Relaxed structures from a DFT study of Br on Se's site at the coherent twin boundary on (111) in ZnSe (F-43m)

They can include metastable forms and reference structures, such as a clean host or a free molecule. Learned potentials proposed many of the starting structures, and made any amorphous part.

A guest at one site (BrSe119Zn120, charge +1), relaxed in r2SCAN:
240
Lattice="12.0207 -6.9402 0 0 13.8803 0 0 0 32.7394" pbc="T T T"
Se 6.01 -3.471 2.435
Se 10.013 -3.468 2.434
Se 0 0 2.439
Se 4.008 0 2.439
Se 8.014 0 2.435
Se 2.004 3.471 2.439
Se 6.015 3.472 2.434
Se 10.018 3.469 2.435
Se -0.001 6.94 2.435
Se 4.008 6.94 2.435
Se 8.014 6.941 2.435
Se 2.004 10.405 2.434
Zn 12.014 -4.623 3.226
Zn 6.014 -1.159 3.238
Zn 10.017 -1.155 3.241
Zn 4.014 2.317 3.226
Zn 8.016 2.312 3.241
Zn 12.019 2.312 3.241
Zn 2.004 5.788 3.238
Zn 6.011 5.786 3.241
Zn 10.014 5.781 3.238
Zn 4.009 9.252 3.241
Zn 8.012 9.252 3.241
Zn 2.004 12.715 3.226
Se 8.012 -4.626 5.705
Se 12 -4.615 5.708
Se 6.017 -1.161 5.704
Se 10.015 -1.155 5.705
Se 4.028 2.325 5.708
Se 8.016 2.314 5.705
Se 2.004 5.791 5.704
Se 6.013 5.785 5.705
Se 10.011 5.779 5.704
Se 0 9.251 5.705
Se 4.007 9.251 5.705
Se 2.004 12.699 5.707
Zn 2.004 1.157 6.285
Zn 4.026 -2.323 6.515
Zn 8.02 -2.317 6.53
Zn 6.028 1.145 6.515
Zn 10.018 1.157 6.525
Zn 0.001 4.648 6.515
Zn 4.006 4.648 6.515
Zn 8.008 4.623 6.53
Zn 12.002 4.617 6.515
Zn 2.004 8.103 6.53
Zn 6.011 8.097 6.525
Zn 10 8.085 6.515
Se 4.03 -2.318 8.984
Se 8.018 -2.316 8.993
Se 6.026 1.139 8.985
Br 2.004 1.157 8.995
Se 10.018 1.157 8.989
Se 0.007 4.648 8.985
Se 4 4.648 8.985
Se 8.01 4.624 8.993
Se 11.999 4.622 8.985
Se 2.004 8.102 8.993
Se 6.011 8.097 8.989
Se 10.002 8.08 8.985
Zn 6.028 -1.167 9.845
Zn 10.008 -1.145 9.826
Zn 8.029 2.316 9.827
Zn 12.016 2.299 9.827
Zn 2.004 5.803 9.845
Zn 6.02 5.795 9.826
Zn 10 5.773 9.845
Zn 4.012 9.239 9.827
Zn 7.999 9.256 9.826
Zn 11.823 -4.513 9.898
Zn 4.205 2.427 9.898
Zn 2.004 12.495 9.898
Se 8.016 -4.63 12.271
Se 2.004 -1.151 12.292
Se 6.021 -1.163 12.28
Se 10.021 -1.158 12.271
Se 0.005 2.311 12.292
Se 4.002 2.31 12.292
Se 8.012 2.311 12.271
Se 2.004 5.795 12.28
Se 6.007 5.783 12.271
Se 10.007 5.777 12.28
Se -0.001 9.257 12.271
Se 4.008 9.257 12.271
Zn 10.005 -3.463 13.114
Zn 4.03 -0.013 13.11
Zn 8.023 0.001 13.107
Zn 12.015 0.007 13.107
Zn 2.004 3.496 13.11
Zn 6.023 3.477 13.114
Zn 10.014 3.462 13.107
Zn 4.013 6.947 13.107
Zn 8.005 6.941 13.107
Zn 11.998 6.927 13.11
Zn 2.004 10.396 13.114
Zn 6.014 10.402 13.107
Se 6.012 -3.472 15.548
Se 0 -0.001 15.547
Se 4.008 -0.001 15.547
Se 8.016 -0.001 15.548
Se 2.004 3.471 15.547
Se 10.016 3.469 15.548
Se 0 6.942 15.548
Se 4.008 6.942 15.548
Se 8.012 6.939 15.548
Se 10.018 -3.471 15.551
Se 6.01 3.47 15.551
Se 2.004 10.411 15.551
Zn 4.01 -2.316 16.374
Zn 8.013 -2.313 16.375
Zn 2.004 1.157 16.372
Zn 6.014 1.155 16.374
Zn 10.018 1.156 16.377
Zn 0 4.63 16.374
Zn 4.008 4.63 16.374
Zn 8.015 4.627 16.375
Zn 12.018 4.624 16.374
Zn 2.004 8.096 16.375
Zn 6.011 8.097 16.377
Zn 10.014 8.095 16.374
Se 10.017 -5.784 18.817
Se 4.007 -2.313 18.817
Se 8.014 -2.314 18.818
Se 2.004 1.156 18.815
Se 6.01 1.156 18.817
Se 10.017 1.156 18.819
Se 0.001 4.627 18.817
Se 4.007 4.627 18.817
Se 8.014 4.626 18.818
Se 2.004 8.097 18.818
Se 6.01 8.097 18.819
Se 0 11.567 18.817
Zn 8.014 -4.627 19.64
Zn 2.004 -1.157 19.638
Zn 6.011 -1.157 19.64
Zn 10.018 -1.157 19.64
Zn 0 2.313 19.638
Zn 4.007 2.313 19.638
Zn 8.014 2.313 19.64
Zn 2.003 5.784 19.64
Zn 6.01 5.783 19.64
Zn 10.017 5.783 19.64
Zn 0 9.254 19.64
Zn 4.007 9.254 19.64
Se 8.014 -4.627 22.087
Se 2.003 -1.157 22.085
Se 6.01 -1.157 22.087
Se 10.018 -1.157 22.087
Se 0 2.313 22.085
Se 4.007 2.313 22.085
Se 8.013 2.313 22.087
Se 2.003 5.783 22.087
Se 6.01 5.783 22.087
Se 10.017 5.783 22.087
Se 0 9.254 22.087
Se 4.007 9.254 22.087
Zn 6.011 -3.47 22.91
Zn 10.018 -3.471 22.91
Zn 0 0 22.909
Zn 4.007 0 22.909
Zn 8.014 0 22.91
Zn 2.003 3.47 22.909
Zn 6.01 3.47 22.91
Zn 10.017 3.47 22.91
Zn 0 6.94 22.91
Zn 4.007 6.94 22.91
Zn 8.014 6.94 22.91
Zn 2.003 10.411 22.91
Se 6.01 -3.47 25.367
Se 10.018 -3.47 25.367
Se 0 0 25.366
Se 4.007 0 25.366
Se 8.014 0 25.367
Se 2.003 3.47 25.366
Se 6.01 3.47 25.367
Se 10.017 3.47 25.367
Se 0 6.94 25.367
Se 4.007 6.94 25.367
Se 8.014 6.94 25.367
Se 2.003 10.41 25.367
Zn 8.014 -4.627 26.182
Zn 2.003 -1.157 26.182
Zn 6.01 -1.157 26.182
Zn 10.017 -1.157 26.182
Zn 0 2.313 26.182
Zn 4.007 2.313 26.182
Zn 8.013 2.313 26.182
Zn 2.003 5.783 26.182
Zn 6.01 5.783 26.182
Zn 10.017 5.783 26.182
Zn 0 9.254 26.182
Zn 4.007 9.254 26.182
Se 8.014 -4.627 28.636
Se 2.003 -1.157 28.637
Se 6.01 -1.157 28.636
Se 10.018 -1.157 28.636
Se 0 2.313 28.637
Se 4.007 2.313 28.637
Se 8.013 2.313 28.636
Se 2.003 5.783 28.636
Se 6.01 5.783 28.636
Se 10.017 5.783 28.636
Se 0 9.254 28.637
Se 4.007 9.254 28.637
Zn 10.017 -5.784 29.446
Zn 4.007 -2.313 29.446
Zn 8.014 -2.314 29.445
Zn 2.003 1.157 29.447
Zn 6.01 1.156 29.446
Zn 10.017 1.157 29.445
Zn 0 4.627 29.446
Zn 4.007 4.627 29.446
Zn 8.014 4.627 29.445
Zn 2.003 8.097 29.445
Zn 6.01 8.097 29.445
Zn 0 11.567 29.446
Se 10.018 -5.784 31.906
Se 4.007 -2.313 31.906
Se 8.013 -2.313 31.905
Se 2.003 1.157 31.907
Se 6.01 1.156 31.906
Se 10.017 1.157 31.905
Se 0 4.627 31.906
Se 4.007 4.627 31.906
Se 8.014 4.627 31.905
Se 2.003 8.096 31.905
Se 6.01 8.097 31.905
Se 0 11.567 31.906
Zn 6.011 -3.471 32.711
Zn 10.017 -3.47 32.709
Zn 0 0 32.712
Zn 4.007 0 32.712
Zn 8.014 0 32.711
Zn 2.004 3.47 32.712
Zn 6.011 3.47 32.709
Zn 10.017 3.469 32.711
Zn 0 6.94 32.711
Zn 4.007 6.94 32.711
Zn 8.013 6.94 32.711
Zn 2.004 10.409 32.709

A guest at one site (BrSe119Zn120, charge +1), relaxed in r2SCAN:
240
Lattice="12.0207 -6.9402 0 0 13.8803 0 0 0 32.7394" pbc="T T T"
Se 6.011 -3.47 2.435
Se 10.017 -3.471 2.435
Se 4.007 -0.024 2.435
Se 8.024 -0.006 2.431
Se 1.982 3.482 2.435
Se 6.032 3.482 2.435
Se 10.018 3.47 2.435
Se 0 6.941 2.435
Se 8.014 6.941 2.435
Se 12.01 6.934 2.431
Se 4.007 6.952 2.431
Se 2.003 10.41 2.435
Zn 4.007 2.314 3.006
Zn 8.014 -4.627 3.248
Zn 12.004 -4.644 3.238
Zn 6.034 -1.162 3.238
Zn 8.031 2.296 3.238
Zn 2.011 5.807 3.238
Zn 6.004 5.807 3.238
Zn 0 9.254 3.248
Zn 1.98 12.718 3.238
Zn 10.027 -1.162 3.254
Zn 10.008 5.778 3.254
Zn 4.007 9.265 3.254
Se 8.014 -4.627 5.706
Se 12.006 -4.611 5.701
Se 6.005 -1.178 5.701
Se 10.016 -1.156 5.711
Br 4.007 2.313 5.714
Se 8.029 2.329 5.701
Se 1.983 5.789 5.701
Se 6.031 5.789 5.701
Se 10.019 5.785 5.711
Se 0 9.254 5.706
Se 4.007 9.252 5.711
Se 2.009 12.703 5.701
Zn 8.025 -2.325 6.547
Zn 10.033 1.154 6.547
Zn 12.01 4.615 6.547
Zn 1.999 8.112 6.547
Zn 6.015 8.112 6.547
Zn 10.002 8.094 6.547
Zn 12.006 -2.305 6.568
Zn 1.806 1.043 6.62
Zn 6.208 1.043 6.62
Zn 8.029 4.636 6.567
Zn 4.007 4.856 6.62
Zn 4.007 11.55 6.567
Se 10.016 -5.784 8.998
Se 4.007 -2.315 9.009
Se 8.015 -2.314 8.998
Se 1.999 1.154 9.019
Se 6.015 1.154 9.019
Se 10.019 1.156 8.998
Se -0.001 4.628 9.009
Se 4.007 4.632 9.019
Se 8.015 4.628 9.009
Se 2.003 8.098 8.998
Se 6.011 8.098 8.998
Se -0.001 11.566 8.998
Zn 8.014 -4.627 9.832
Zn 12.003 -4.621 9.844
Zn 6.014 -1.175 9.844
Zn 10.013 -1.154 9.835
Zn 4.007 2.314 9.83
Zn 8.032 2.319 9.844
Zn 1.989 5.797 9.844
Zn 6.025 5.797 9.844
Zn 10.022 5.786 9.835
Zn 4.007 9.248 9.835
Zn 0 9.254 9.832
Zn 2 12.705 9.844
Se 8.014 -4.627 12.273
Se 12.019 -4.628 12.28
Se 6.012 -1.157 12.28
Se 10.018 -1.157 12.275
Se 4.007 2.314 12.267
Se 8.015 2.313 12.28
Se 2.004 5.785 12.28
Se 6.01 5.785 12.28
Se 10.017 5.784 12.275
Se 0 9.254 12.273
Se 4.007 9.254 12.276
Se 2.002 12.723 12.28
Zn 10.014 -3.469 13.103
Zn 4.007 -0.002 13.101
Zn 8.017 -0.002 13.105
Zn 12.018 0.002 13.103
Zn 2.002 3.471 13.101
Zn 6.012 3.471 13.101
Zn 10.02 3.471 13.103
Zn 4.007 6.944 13.105
Zn 8.016 6.943 13.103
Zn 12.018 6.939 13.105
Zn 2.003 10.407 13.103
Zn 6.011 10.407 13.103
Se 6.011 -3.47 15.546
Se 10.017 -3.47 15.546
Se 0 0 15.548
Se 4.007 0.001 15.543
Se 8.014 0 15.548
Se 2.005 3.47 15.544
Se 6.009 3.47 15.543
Se 10.018 3.47 15.546
Se 0 6.941 15.546
Se 4.007 6.941 15.548
Se 8.014 6.941 15.546
Se 2.003 10.41 15.546
Zn 10.017 -5.783 16.369
Zn 4.007 -2.313 16.366
Zn 8.014 -2.314 16.369
Zn 2.003 1.157 16.368
Zn 6.011 1.157 16.368
Zn 10.018 1.157 16.369
Zn 0 4.627 16.366
Zn 4.007 4.627 16.368
Zn 8.014 4.627 16.366
Zn 2.003 8.097 16.369
Zn 6.011 8.097 16.369
Zn 0 11.567 16.369
Se 10.017 -5.783 18.816
Se 4.007 -2.313 18.814
Se 8.014 -2.313 18.816
Se 2.004 1.157 18.815
Se 6.01 1.157 18.815
Se 10.017 1.157 18.816
Se 0.001 4.627 18.814
Se 4.007 4.627 18.815
Se 8.013 4.627 18.814
Se 2.003 8.097 18.816
Se 6.011 8.097 18.816
Se 0 11.567 18.816
Zn 8.014 -4.627 19.633
Zn 2.004 -1.156 19.632
Zn 6.01 -1.156 19.632
Zn 10.018 -1.157 19.632
Zn 0 2.314 19.632
Zn 4.007 2.314 19.633
Zn 8.014 2.314 19.632
Zn 2.004 5.783 19.632
Zn 6.01 5.783 19.632
Zn 10.017 5.783 19.632
Zn 0 9.254 19.633
Zn 4.007 9.254 19.632
Se 8.014 -4.627 22.084
Se 2.004 -1.156 22.083
Se 6.01 -1.156 22.083
Se 10.018 -1.157 22.083
Se 0 2.314 22.083
Se 4.007 2.313 22.084
Se 8.014 2.314 22.083
Se 2.004 5.783 22.083
Se 6.01 5.783 22.083
Se 10.017 5.783 22.083
Se 0 9.254 22.084
Se 4.007 9.254 22.083
Zn 6.01 -3.47 22.903
Zn 10.018 -3.47 22.903
Zn 0 0 22.902
Zn 4.007 0 22.903
Zn 8.014 0 22.902
Zn 2.004 3.47 22.903
Zn 6.01 3.47 22.903
Zn 10.017 3.47 22.903
Zn 0 6.94 22.903
Zn 4.007 6.94 22.902
Zn 8.014 6.94 22.903
Zn 2.004 10.411 22.903
Se 6.01 -3.47 25.364
Se 10.018 -3.47 25.364
Se 0 0 25.363
Se 4.007 0 25.364
Se 8.014 0 25.363
Se 2.004 3.47 25.364
Se 6.01 3.47 25.364
Se 10.017 3.47 25.364
Se 0 6.94 25.364
Se 4.007 6.94 25.363
Se 8.014 6.94 25.364
Se 2.004 10.411 25.364
Zn 8.014 -4.627 26.174
Zn 2.003 -1.156 26.175
Zn 6.011 -1.156 26.175
Zn 10.017 -1.157 26.174
Zn 0 2.313 26.175
Zn 4.007 2.314 26.176
Zn 8.014 2.313 26.175
Zn 2.004 5.784 26.175
Zn 6.01 5.784 26.175
Zn 10.017 5.784 26.174
Zn 0 9.254 26.174
Zn 4.007 9.254 26.174
Se 8.014 -4.627 28.633
Se 2.003 -1.156 28.634
Se 6.011 -1.156 28.634
Se 10.017 -1.156 28.633
Se 0 2.313 28.634
Se 4.007 2.314 28.635
Se 8.014 2.313 28.634
Se 2.004 5.784 28.634
Se 6.01 5.784 28.634
Se 10.018 5.784 28.633
Se 0 9.254 28.633
Se 4.007 9.253 28.633
Zn 10.017 -5.783 29.439
Zn 4.007 -2.314 29.437
Zn 8.014 -2.314 29.439
Zn 2.004 1.157 29.439
Zn 6.011 1.157 29.439
Zn 10.018 1.157 29.439
Zn 0 4.627 29.437
Zn 4.007 4.627 29.439
Zn 8.015 4.627 29.437
Zn 2.003 8.098 29.439
Zn 6.011 8.098 29.439
Zn 0 11.566 29.439
Se 10.016 -5.783 31.902
Se 8.014 -2.314 31.902
Se 12.017 -2.311 31.901
Se 2.003 1.157 31.906
Se 6.011 1.157 31.906
Se 10.019 1.157 31.902
Se 4.007 4.628 31.906
Se 8.018 4.629 31.901
Se 2.003 8.098 31.902
Se 6.012 8.098 31.902
Se 0 11.566 31.902
Se 4.007 11.562 31.901
Zn 6.012 -3.471 32.709
Zn 10.016 -3.471 32.709
Zn 4.007 -0.008 32.694
Zn 8.018 -0.002 32.703
Zn 1.996 3.474 32.694
Zn 6.018 3.474 32.694
Zn 10.019 3.469 32.709
Zn 0 6.942 32.709
Zn 4.007 6.945 32.703
Zn 8.014 6.942 32.709
Zn 12.017 6.938 32.703
Zn 2.002 10.41 32.709

A guest at one site (BrSe119Zn120, charge +1), relaxed in r2SCAN:
240
Lattice="12.0207 -6.9402 0 0 13.8803 0 0 0 32.7394" pbc="T T T"
Se 6.011 -3.471 2.437
Se 10.017 -3.47 2.437
Se 0 0 2.436
Se 4.007 0 2.439
Se 8.014 0 2.436
Se 2.004 3.47 2.439
Se 6.01 3.47 2.439
Se 10.018 3.47 2.437
Se 0 6.94 2.437
Se 4.007 6.94 2.436
Se 8.015 6.94 2.437
Se 2.004 10.409 2.437
Zn 8.014 -4.627 3.244
Zn 6.012 -1.158 3.241
Zn 10.017 -1.157 3.242
Zn -0.001 2.313 3.241
Zn 4.007 2.313 3.243
Zn 8.016 2.313 3.241
Zn 2.003 5.784 3.241
Zn 6.011 5.784 3.241
Zn 10.018 5.783 3.242
Zn 0 9.253 3.244
Zn 4.007 9.253 3.242
Zn 2.003 12.722 3.241
Se 8.014 -4.627 5.707
Se 12.018 -4.626 5.705
Se 6.012 -1.16 5.705
Se 10.016 -1.156 5.705
Se 4.007 2.313 5.714
Se 8.018 2.314 5.705
Se 2.001 5.786 5.705
Se 6.013 5.786 5.705
Se 10.019 5.784 5.705
Se 0 9.253 5.707
Se 4.007 9.251 5.705
Se 2.003 12.72 5.705
Zn 8.016 -2.315 6.518
Zn 12.018 -2.312 6.511
Zn 1.996 1.152 6.503
Zn 6.019 1.152 6.503
Zn 10.02 1.156 6.518
Zn 4.007 4.636 6.503
Zn 8.017 4.628 6.511
Zn 12.019 4.625 6.518
Zn 2.003 8.099 6.518
Zn 6.011 8.099 6.518
Zn 10.015 8.096 6.518
Zn 4.007 11.564 6.511
Se 10.017 -5.783 8.989
Se 8.014 -2.315 8.989
Se 12.011 -2.308 8.984
Se 1.981 1.143 8.989
Se 6.033 1.143 8.989
Se 10.019 1.157 8.989
Se 8.024 4.632 8.984
Se 4.007 4.653 8.989
Se 2.003 8.097 8.989
Se 6.012 8.097 8.989
Se 0 11.566 8.989
Se 4.007 11.555 8.984
Zn 4.007 2.313 9.555
Zn 8.014 -4.627 9.804
Zn 12.004 -4.609 9.794
Zn 6.004 -1.18 9.794
Zn 10.009 -1.152 9.809
Zn 8.031 2.331 9.794
Zn 1.98 5.789 9.794
Zn 6.035 5.789 9.794
Zn 10.027 5.788 9.809
Zn 4.007 9.243 9.809
Zn 0 9.253 9.804
Zn 2.011 12.7 9.794
Se 8.014 -4.627 12.262
Se 12.006 -4.641 12.257
Se 6.031 -1.163 12.257
Se 10.02 -1.158 12.266
Br 4.007 2.313 12.267
Se 8.029 2.299 12.257
Se 2.009 5.803 12.257
Se 6.006 5.803 12.257
Se 10.015 5.782 12.266
Se 0 9.253 12.262
Se 4.007 9.256 12.266
Se 1.984 12.718 12.257
Zn 10.002 -3.467 13.097
Zn 8.029 -0.009 13.113
Zn 12.01 0.011 13.097
Zn 10.033 3.473 13.098
Zn 12.006 6.931 13.113
Zn 4.007 6.957 13.113
Zn 8.025 6.951 13.097
Zn 1.999 10.395 13.097
Zn 6.015 10.395 13.097
Zn 4.007 -0.226 13.171
Zn 1.808 3.583 13.172
Zn 6.206 3.582 13.171
Se 6.012 -3.467 15.543
Se 10.02 -3.473 15.543
Se 8.024 -0.006 15.55
Se 10.015 3.467 15.543
Se 0.003 6.939 15.543
Se 8.011 6.939 15.543
Se 12.012 6.934 15.55
Se 4.007 6.951 15.55
Se 2.003 10.413 15.543
Se 4.007 0.005 15.566
Se 2.009 3.467 15.566
Se 6.006 3.467 15.566
Zn 8.017 -2.321 16.378
Zn 12.008 -2.306 16.386
Zn 1.981 1.143 16.383
Zn 6.034 1.143 16.383
Zn 10.026 1.158 16.378
Zn 8.027 4.634 16.386
Zn 12.018 4.619 16.378
Zn 4.007 4.653 16.383
Zn 1.999 8.103 16.378
Zn 6.016 8.103 16.378
Zn 10.01 8.098 16.378
Zn 4.007 11.552 16.386
Se 4.007 -2.313 18.823
Se 8.015 -2.315 18.819
Se 2.003 1.156 18.819
Se 6.011 1.156 18.819
Se 10.019 1.156 18.819
Se 0.001 4.626 18.823
Se 4.007 4.627 18.819
Se 8.014 4.626 18.822
Se 2.003 8.098 18.819
Se 6.011 8.098 18.819
Se 10.016 8.096 18.819
Se -0.001 11.565 18.819
Zn 8.014 -4.627 19.647
Zn 12.018 -4.628 19.646
Zn 6.013 -1.16 19.646
Zn 10.016 -1.156 19.646
Zn 4.007 2.313 19.644
Zn 8.018 2.312 19.646
Zn 2.003 5.787 19.646
Zn 6.011 5.787 19.646
Zn 10.019 5.784 19.646
Zn 0 9.253 19.647
Zn 4.007 9.252 19.646
Zn 2.001 12.721 19.646
Se 8.014 -4.627 22.09
Se 2.003 -1.157 22.088
Se 6.011 -1.157 22.088
Se 10.018 -1.157 22.089
Se 0 2.312 22.088
Se 4.007 2.313 22.086
Se 8.014 2.313 22.088
Se 2.004 5.783 22.088
Se 6.01 5.783 22.088
Se 10.017 5.783 22.089
Se 0 9.253 22.09
Se 4.007 9.253 22.089
Zn 6.011 -3.47 22.916
Zn 10.017 -3.471 22.916
Zn 0 -0.001 22.917
Zn 4.007 -0.001 22.915
Zn 8.014 -0.001 22.917
Zn 2.004 3.47 22.915
Zn 6.011 3.47 22.915
Zn 10.017 3.47 22.916
Zn 0 6.94 22.916
Zn 4.007 6.94 22.917
Zn 8.014 6.94 22.916
Zn 2.004 10.41 22.916
Se 6.01 -3.47 25.369
Se 10.018 -3.471 25.369
Se 0 0 25.369
Se 4.007 0 25.368
Se 8.014 0 25.369
Se 2.004 3.47 25.368
Se 6.01 3.47 25.368
Se 10.017 3.47 25.369
Se 0 6.94 25.369
Se 4.007 6.94 25.369
Se 8.014 6.94 25.369
Se 2.004 10.41 25.369
Zn 8.014 -4.627 26.188
Zn 2.004 -1.157 26.189
Zn 6.01 -1.157 26.188
Zn 10.018 -1.157 26.189
Zn 0 2.313 26.188
Zn 4.007 2.313 26.188
Zn 8.014 2.313 26.188
Zn 2.004 5.783 26.188
Zn 6.01 5.783 26.188
Zn 10.017 5.783 26.189
Zn 0 9.253 26.188
Zn 4.007 9.253 26.189
Se 8.014 -4.627 28.639
Se 2.004 -1.157 28.639
Se 6.01 -1.157 28.639
Se 10.018 -1.157 28.639
Se 0 2.313 28.639
Se 4.007 2.313 28.638
Se 8.014 2.313 28.639
Se 2.004 5.783 28.639
Se 6.01 5.783 28.639
Se 10.017 5.783 28.639
Se 0 9.253 28.639
Se 4.007 9.253 28.639
Zn 10.018 -5.784 29.452
Zn 4.007 -2.314 29.453
Zn 8.014 -2.314 29.452
Zn 2.004 1.156 29.452
Zn 6.01 1.156 29.452
Zn 10.017 1.156 29.452
Zn 0 4.626 29.453
Zn 4.007 4.626 29.452
Zn 8.014 4.626 29.453
Zn 2.004 8.096 29.452
Zn 6.011 8.096 29.452
Zn 0 11.567 29.452
Se 10.018 -5.784 31.907
Se 4.007 -2.313 31.908
Se 8.014 -2.314 31.907
Se 2.004 1.156 31.908
Se 6.01 1.156 31.908
Se 10.018 1.156 31.907
Se 0.001 4.626 31.908
Se 4.007 4.626 31.908
Se 8.014 4.626 31.908
Se 2.004 8.096 31.907
Se 6.011 8.096 31.907
Se 0 11.567 31.907
Zn 6.011 -3.471 32.717
Zn 10.017 -3.47 32.717
Zn 0 0 32.716
Zn 4.007 0 32.718
Zn 8.014 0 32.716
Zn 2.004 3.47 32.718
Zn 6.01 3.469 32.718
Zn 10.018 3.47 32.717
Zn 0 6.94 32.717
Zn 4.007 6.94 32.716
Zn 8.014 6.94 32.717
Zn 2.004 10.41 32.717
